Relaxed structures: C2/c Pd5B2(100) on P63/mmc Ru(10-11)

2 cells of Pd5B2(100) on 4 of Ru(10-11), with [001] along [1-210]; the film is strained by −1.4% and −2.0% in the plane and +2.2% along its normal. The learned potential PET-MAD placed the film on the substrate, for up to three pairs of terminations. DFT then relaxed up to 6 Å on each side of the interface, with the rest of the substrate held and the rest of the film rigid, and the same atoms of each slab alone.

The interface (16 B, 40 Pd and 48 Ru atoms), relaxed in r2SCAN+rVV10:
104
Lattice="-5.3983 0 0 0 -9.7305 0 0 0 38.4" pbc="T T F"
Ru -2.7 -5.038 7.291
Ru -0.001 -5.038 7.291
Ru -4.05 -0.173 7.291
Ru -1.351 -0.173 7.291
Ru -4.049 -7.259 7.576
Ru -1.35 -7.259 7.576
Ru -2.699 -2.393 7.576
Ru 0 -2.393 7.576
Ru -2.701 -8.813 9.247
Ru -0.002 -8.813 9.247
Ru -4.051 -3.947 9.247
Ru -1.352 -3.947 9.247
Ru -2.7 -6.187 9.552
Ru 0 -6.187 9.552
Ru -4.049 -1.321 9.552
Ru -1.35 -1.321 9.552
Ru -4.049 -7.674 11.301
Ru -1.35 -7.674 11.301
Ru -2.7 -2.808 11.301
Ru -0.001 -2.808 11.301
Ru -4.049 -5.054 11.638
Ru -1.35 -5.054 11.638
Ru -2.7 -0.189 11.638
Ru 0 -0.189 11.638
Ru -5.396 -6.544 13.314
Ru -2.691 -6.55 13.332
Ru -4.052 -1.672 13.317
Ru -1.356 -1.68 13.329
Ru -4.047 -8.781 13.681
Ru -1.35 -8.784 13.678
Ru -5.397 -3.911 13.685
Ru -2.701 -3.915 13.692
Ru -4.038 -5.393 15.37
Ru -1.308 -5.388 15.419
Ru -2.74 -0.55 15.426
Ru -0.007 -0.536 15.395
Ru -5.374 -7.633 15.701
Ru -2.675 -7.603 15.746
Ru -4.069 -2.798 15.721
Ru -1.361 -2.753 15.749
Ru -1.397 -9.219 17.332
Ru -4.094 -9.135 17.289
Ru -5.358 -4.304 17.362
Ru -2.623 -4.345 17.367
Ru -1.253 -6.605 17.823
Ru -3.968 -6.538 17.792
Ru -0.078 -1.656 17.849
Ru -2.797 -1.72 17.886
B -4.789 -7.599 19.343
B -2.151 -5.455 19.343
B -1.632 -0.825 19.307
B -4.355 -2.316 19.438
Pd -1.237 -3.493 19.563
Pd -3.77 -9.55 19.738
Pd -3.971 -4.375 19.681
Pd -1.161 -8.558 19.794
Pd -3.176 -6.902 20.594
Pd -0.47 -6.082 20.597
Pd -0.353 -1.284 20.898
Pd -3.032 -2.063 21.029
Pd -5.036 -8.489 22.035
Pd -2.37 -4.561 21.992
Pd -5.118 -3.713 22.02
Pd -2.372 -9.31 22.075
B -3.442 -3.134 23.157
B -0.722 -0.169 23.231
B -3.449 -7.976 23.331
Pd -4.285 -6.056 23.348
B -0.769 -5.025 23.295
Pd -1.578 -6.955 23.361
Pd -1.569 -2.092 23.459
Pd -4.273 -1.21 23.459
Pd -2.336 -9.291 24.731
Pd -5.039 -8.595 24.73
Pd -2.336 -4.426 24.731
Pd -5.039 -3.73 24.73
Pd -3.108 -6.957 25.997
Pd -0.401 -6.048 25.993
Pd -3.108 -2.092 25.997
Pd -0.401 -1.183 25.993
B -1.223 -7.971 26.204
B -3.918 -5.031 26.205
B -1.223 -3.106 26.204
B -3.918 -0.166 26.205
Pd -2.342 -9.284 27.461
Pd -5.043 -8.587 27.459
Pd -2.342 -4.418 27.461
Pd -5.043 -3.722 27.459
Pd -1.556 -6.844 28.444
Pd -4.255 -6.163 28.448
Pd -1.556 -1.979 28.444
Pd -4.255 -1.298 28.448
B -0.021 -7.401 29.838
B -2.719 -5.611 29.843
B -0.021 -2.535 29.838
B -2.719 -0.746 29.843
Pd -0.841 -9.361 29.925
Pd -3.543 -8.519 29.925
Pd -0.841 -4.496 29.925
Pd -3.543 -3.654 29.925
Pd -1.635 -6.888 31.14
Pd -4.335 -6.129 31.142
Pd -1.635 -2.022 31.14
Pd -4.335 -1.263 31.142

The strained slab of C2/c Pd5B2(100) alone (16 B and 40 Pd atoms), relaxed in r2SCAN+rVV10:
56
Lattice="-5.3983 0 0 0 -9.7305 0 0 0 25.6" pbc="T T F"
Pd -3.898 -9.514 7.003
Pd -1.198 -8.416 7.003
Pd -3.898 -4.646 7.003
Pd -1.198 -3.549 7.003
B -4.706 -7.708 7.454
B -2.007 -5.354 7.455
B -4.706 -2.841 7.454
B -2.007 -0.49 7.455
Pd -3.026 -6.938 8.326
Pd -0.327 -6.125 8.326
Pd -3.026 -2.073 8.328
Pd -0.327 -1.259 8.328
Pd -2.292 -9.379 9.489
Pd -4.991 -8.548 9.488
Pd -2.292 -4.515 9.489
Pd -4.992 -3.684 9.488
B -3.431 -7.994 10.808
B -0.73 -5.071 10.807
B -3.431 -3.129 10.807
B -0.73 -0.205 10.806
Pd -1.54 -6.999 10.893
Pd -4.238 -6.064 10.891
Pd -1.54 -2.134 10.894
Pd -4.238 -1.199 10.892
Pd -2.331 -9.312 12.211
Pd -5.034 -8.616 12.209
Pd -2.331 -4.447 12.211
Pd -5.034 -3.751 12.209
Pd -3.103 -6.978 13.477
Pd -0.396 -6.069 13.473
Pd -3.103 -2.113 13.477
Pd -0.396 -1.204 13.473
B -1.218 -7.992 13.684
B -3.913 -5.052 13.685
B -1.218 -3.127 13.684
B -3.913 -0.187 13.685
Pd -2.337 -9.304 14.941
Pd -5.037 -8.608 14.939
Pd -2.337 -4.439 14.941
Pd -5.037 -3.743 14.939
Pd -1.551 -6.865 15.924
Pd -4.249 -6.184 15.927
Pd -1.551 -2 15.924
Pd -4.249 -1.318 15.927
B -0.016 -7.422 17.318
B -2.714 -5.632 17.323
B -0.016 -2.556 17.318
B -2.714 -0.766 17.323
Pd -0.836 -9.382 17.405
Pd -3.537 -8.54 17.405
Pd -0.836 -4.517 17.405
Pd -3.537 -3.674 17.405
Pd -1.63 -6.908 18.62
Pd -4.329 -6.149 18.622
Pd -1.63 -2.043 18.62
Pd -4.329 -1.284 18.622

The interface (16 B, 40 Pd and 48 Ru atoms), relaxed in r2SCAN+rVV10:
104
Lattice="-5.3983 0 0 0 -9.7305 0 0 0 38.4" pbc="T T F"
Ru -2.7 -5.038 7.364
Ru -0.001 -5.038 7.364
Ru -4.05 -0.173 7.364
Ru -1.351 -0.173 7.364
Ru -4.049 -7.259 7.648
Ru -1.35 -7.259 7.648
Ru -2.699 -2.393 7.648
Ru 0 -2.393 7.648
Ru -2.701 -8.813 9.32
Ru -0.002 -8.813 9.32
Ru -4.051 -3.947 9.32
Ru -1.352 -3.947 9.32
Ru -2.7 -6.187 9.624
Ru 0 -6.187 9.624
Ru -4.049 -1.321 9.624
Ru -1.35 -1.321 9.624
Ru -4.049 -7.674 11.374
Ru -1.35 -7.674 11.374
Ru -2.7 -2.808 11.374
Ru -0.001 -2.808 11.374
Ru -4.049 -5.054 11.71
Ru -1.35 -5.054 11.71
Ru -2.7 -0.189 11.71
Ru 0 -0.189 11.71
Ru -2.701 -6.543 13.404
Ru -0.001 -6.545 13.4
Ru -4.05 -1.675 13.409
Ru -1.35 -1.674 13.406
Ru -4.051 -8.787 13.748
Ru -2.699 -3.913 13.744
Ru -1.351 -8.787 13.752
Ru -0.003 -3.916 13.751
Ru -4.045 -5.392 15.453
Ru -1.356 -5.395 15.453
Ru -2.702 -0.531 15.465
Ru -0.003 -0.54 15.469
Ru -2.7 -7.632 15.814
Ru -0.003 -7.634 15.813
Ru -4.047 -2.769 15.825
Ru -1.354 -2.767 15.818
Ru -4.064 -9.151 17.474
Ru -1.345 -9.158 17.481
Ru -2.694 -4.279 17.476
Ru -0.007 -4.306 17.454
Ru -4.05 -6.499 17.767
Ru -1.363 -6.503 17.758
Ru -5.392 -1.639 17.822
Ru -2.707 -1.609 17.794
Pd -2.715 -8.016 19.57
Pd -0.019 -8.037 19.553
Pd -4.033 -3.247 19.569
Pd -1.33 -3.197 19.564
Pd -4.071 -0.666 20.159
Pd -1.399 -0.635 20.193
Pd -1.399 -5.678 20.315
Pd -4.14 -5.736 20.357
B -2.722 -2.118 20.994
B -0.027 -4.198 21.065
B -0.025 -9.238 21.243
B -2.729 -6.863 21.315
Pd -3.983 -8.17 22.265
Pd -1.269 -7.931 22.272
Pd -4.007 -3.235 22.282
Pd -1.319 -3.063 22.274
Pd -2.761 -0.84 22.942
Pd -0.075 -5.459 22.994
Pd -0.055 -0.655 23.02
Pd -2.766 -5.694 23.067
B -4.098 -9.487 24.326
B -4.145 -4.596 24.348
B -1.451 -1.704 24.321
B -1.394 -6.574 24.359
Pd -2.306 -8.42 24.742
Pd -4.997 -7.633 24.737
Pd -2.339 -3.533 24.762
Pd -5.04 -2.767 24.763
Pd -3.067 -5.935 25.835
Pd -0.372 -5.239 25.834
Pd -3.067 -1.07 25.835
Pd -0.372 -0.374 25.834
Pd -3.86 -8.485 27.132
Pd -1.159 -7.557 27.127
Pd -3.86 -3.62 27.132
Pd -1.159 -2.692 27.127
B -4.668 -6.551 27.244
B -4.668 -1.686 27.244
B -1.974 -9.489 27.252
B -1.974 -4.624 27.252
Pd -3.113 -6.005 28.545
Pd -0.414 -5.178 28.543
Pd -3.113 -1.139 28.545
Pd -0.414 -0.313 28.543
Pd -2.381 -8.442 29.712
Pd -5.08 -7.608 29.709
Pd -2.381 -3.577 29.712
Pd -5.08 -2.743 29.709
B -0.708 -9.22 30.569
B -3.41 -6.835 30.573
B -0.708 -4.355 30.569
B -3.41 -1.969 30.573
Pd -1.533 -6.153 31.07
Pd -4.23 -5.033 31.071
Pd -1.533 -1.288 31.07
Pd -4.23 -0.168 31.071

The strained slab of C2/c Pd5B2(100) alone (16 B and 40 Pd atoms), relaxed in r2SCAN+rVV10:
56
Lattice="-5.3983 0 0 0 -9.7305 0 0 0 25.6" pbc="T T F"
Pd -3.814 -3.526 6.949
Pd -1.115 -2.754 6.949
Pd -3.814 -8.39 6.95
Pd -1.115 -7.62 6.95
B -0.016 -8.911 8.242
B -2.715 -7.099 8.242
Pd -4.597 -6.01 8.194
Pd -1.898 -5.135 8.193
B -0.016 -4.045 8.241
B -2.715 -2.234 8.24
Pd -4.597 -1.145 8.193
Pd -1.898 -0.27 8.194
Pd -3.86 -8.356 9.64
Pd -1.161 -7.653 9.64
Pd -3.86 -3.49 9.638
Pd -1.16 -2.788 9.638
Pd -3.085 -5.934 10.644
Pd -0.385 -5.21 10.643
Pd -3.085 -1.069 10.644
Pd -0.386 -0.345 10.643
B -4.18 -9.475 11.88
B -1.48 -6.536 11.878
B -4.18 -4.61 11.881
B -1.48 -1.671 11.88
Pd -2.311 -8.445 12.13
Pd -5.009 -7.565 12.131
Pd -2.311 -3.58 12.129
Pd -5.009 -2.7 12.13
Pd -3.068 -5.921 13.371
Pd -0.372 -5.224 13.369
Pd -3.068 -1.056 13.371
Pd -0.372 -0.359 13.369
Pd -3.861 -8.47 14.667
Pd -1.16 -7.543 14.662
Pd -3.861 -3.605 14.667
Pd -1.16 -2.677 14.662
B -1.974 -9.474 14.787
B -4.669 -6.536 14.779
B -1.974 -4.609 14.787
B -4.669 -1.671 14.779
Pd -3.113 -5.99 16.081
Pd -0.415 -5.164 16.078
Pd -3.113 -1.125 16.081
Pd -0.415 -0.299 16.078
Pd -2.382 -8.428 17.247
Pd -5.081 -7.594 17.245
Pd -2.382 -3.562 17.247
Pd -5.081 -2.728 17.245
B -0.709 -9.206 18.104
B -3.411 -6.82 18.109
B -0.709 -4.34 18.104
B -3.411 -1.955 18.109
Pd -1.533 -6.139 18.606
Pd -4.231 -5.019 18.607
Pd -1.533 -1.273 18.606
Pd -4.231 -0.153 18.607

The interface (16 B, 40 Pd and 48 Ru atoms), relaxed in r2SCAN+rVV10:
104
Lattice="-5.3983 0 0 0 -9.7305 0 0 0 38.4" pbc="T T F"
Ru -2.7 -5.038 7.257
Ru -0.001 -5.038 7.257
Ru -4.05 -0.173 7.257
Ru -1.351 -0.173 7.257
Ru -4.049 -7.259 7.541
Ru -1.35 -7.259 7.541
Ru -2.699 -2.393 7.541
Ru 0 -2.393 7.541
Ru -2.701 -8.813 9.213
Ru -0.002 -8.813 9.213
Ru -4.051 -3.947 9.213
Ru -1.352 -3.947 9.213
Ru -2.7 -6.187 9.517
Ru 0 -6.187 9.517
Ru -4.049 -1.321 9.517
Ru -1.35 -1.321 9.517
Ru -4.049 -7.674 11.266
Ru -1.35 -7.674 11.266
Ru -2.7 -2.808 11.266
Ru -0.001 -2.808 11.266
Ru -4.049 -5.054 11.603
Ru -1.35 -5.054 11.603
Ru -2.7 -0.189 11.603
Ru 0 -0.189 11.603
Ru -2.697 -6.543 13.295
Ru -0.001 -6.544 13.296
Ru -4.047 -1.676 13.299
Ru -1.348 -1.677 13.3
Ru -4.047 -8.783 13.641
Ru -1.351 -8.791 13.642
Ru -5.396 -3.915 13.641
Ru -2.695 -3.917 13.64
Ru -4.045 -5.398 15.345
Ru -1.344 -5.396 15.349
Ru -2.697 -0.535 15.355
Ru 0.001 -0.538 15.36
Ru -2.694 -7.626 15.708
Ru -0.007 -7.639 15.709
Ru -4.039 -2.771 15.71
Ru -1.345 -2.767 15.715
Ru -5.384 -4.302 17.34
Ru -4.049 -9.16 17.355
Ru -1.354 -9.164 17.374
Ru -2.695 -4.287 17.369
Ru -4.066 -6.511 17.656
Ru -1.347 -6.495 17.678
Ru -5.389 -1.639 17.72
Ru -2.68 -1.622 17.678
Pd -0.034 -8.101 19.423
Pd -2.736 -7.972 19.439
Pd -1.269 -3.343 19.449
Pd -3.977 -3.127 19.45
Pd -1.327 -0.771 20.059
Pd -3.998 -0.544 20.095
Pd -3.968 -5.584 20.169
Pd -1.225 -5.888 20.373
B -0.094 -4.263 20.994
B -2.819 -2.047 20.959
B -0.068 -9.318 21.227
B -2.797 -6.832 21.297
Pd -2.283 -3.822 21.917
Pd -4.977 -2.467 21.888
Pd -1.918 -8.586 22.016
Pd -4.643 -7.532 22.021
Pd -5.032 -4.975 23.038
Pd -2.341 -1.355 23.043
Pd -2.315 -6.189 23.27
Pd -5.012 -0.156 23.262
B -3.073 -9.216 23.755
B -0.371 -6.848 23.751
B -3.14 -4.315 23.787
B -0.445 -2.024 23.774
Pd -1.463 -8.381 24.762
Pd -4.169 -7.689 24.763
Pd -1.463 -3.516 24.762
Pd -4.169 -2.824 24.763
Pd -0.665 -5.948 25.763
Pd -3.37 -5.254 25.767
Pd -0.665 -1.083 25.763
Pd -3.37 -0.389 25.767
B -1.8 -9.507 27.014
B -4.498 -6.571 27.009
B -1.8 -4.641 27.014
B -4.498 -1.706 27.009
Pd -5.32 -8.478 27.269
Pd -2.62 -7.597 27.262
Pd -5.32 -3.612 27.269
Pd -2.62 -2.732 27.262
Pd -0.695 -5.944 28.484
Pd -3.394 -5.269 28.487
Pd -0.695 -1.079 28.484
Pd -3.394 -0.404 28.487
Pd -1.482 -8.46 29.852
Pd -4.18 -7.616 29.855
Pd -1.482 -3.594 29.852
Pd -4.18 -2.751 29.855
B -5.02 -9.553 29.953
B -2.321 -6.525 29.955
B -5.02 -4.688 29.953
B -2.321 -1.66 29.955
Pd -0.699 -6.013 31.18
Pd -3.397 -5.196 31.181
Pd -0.699 -1.148 31.18
Pd -3.397 -0.33 31.181

The strained slab of C2/c Pd5B2(100) alone (16 B and 40 Pd atoms), relaxed in r2SCAN+rVV10:
56
Lattice="-5.3983 0 0 0 -9.7305 0 0 0 25.6" pbc="T T F"
Pd -1.527 -8.43 6.89
Pd -4.226 -7.624 6.89
Pd -1.527 -3.564 6.89
Pd -4.226 -2.759 6.89
B -5.296 -8.97 8.097
B -2.597 -7.085 8.098
B -5.296 -4.104 8.097
B -2.597 -2.22 8.098
Pd -0.729 -6.02 8.264
Pd -3.428 -5.169 8.264
Pd -0.729 -1.155 8.264
Pd -3.428 -0.303 8.264
Pd -1.502 -8.358 9.576
Pd -4.201 -7.696 9.576
Pd -1.502 -3.493 9.576
Pd -4.201 -2.831 9.576
Pd -2.298 -6.038 10.82
Pd -4.996 -5.151 10.817
Pd -2.298 -1.173 10.82
Pd -4.996 -0.286 10.817
B -3.099 -8.995 11.044
B -0.402 -7.058 11.042
B -3.099 -4.13 11.044
B -0.402 -2.193 11.042
Pd -1.515 -8.375 12.299
Pd -4.221 -7.683 12.3
Pd -1.515 -3.51 12.299
Pd -4.221 -2.818 12.3
Pd -0.717 -5.942 13.299
Pd -3.422 -5.248 13.303
Pd -0.717 -1.077 13.299
Pd -3.422 -0.383 13.303
B -4.551 -6.566 14.546
B -4.551 -1.7 14.546
B -1.853 -9.501 14.551
B -1.853 -4.636 14.551
Pd -5.373 -8.472 14.805
Pd -2.673 -7.591 14.798
Pd -5.373 -3.607 14.805
Pd -2.673 -2.726 14.798
Pd -0.748 -5.938 16.02
Pd -3.447 -5.264 16.023
Pd -0.748 -1.073 16.02
Pd -3.447 -0.398 16.023
Pd -1.535 -8.454 17.389
Pd -4.233 -7.61 17.392
Pd -1.535 -3.589 17.389
Pd -4.233 -2.745 17.392
B -5.073 -9.548 17.489
B -2.374 -6.519 17.491
B -5.073 -4.682 17.489
B -2.374 -1.654 17.491
Pd -0.751 -6.008 18.716
Pd -3.45 -5.19 18.717
Pd -0.751 -1.142 18.716
Pd -3.45 -0.325 18.717
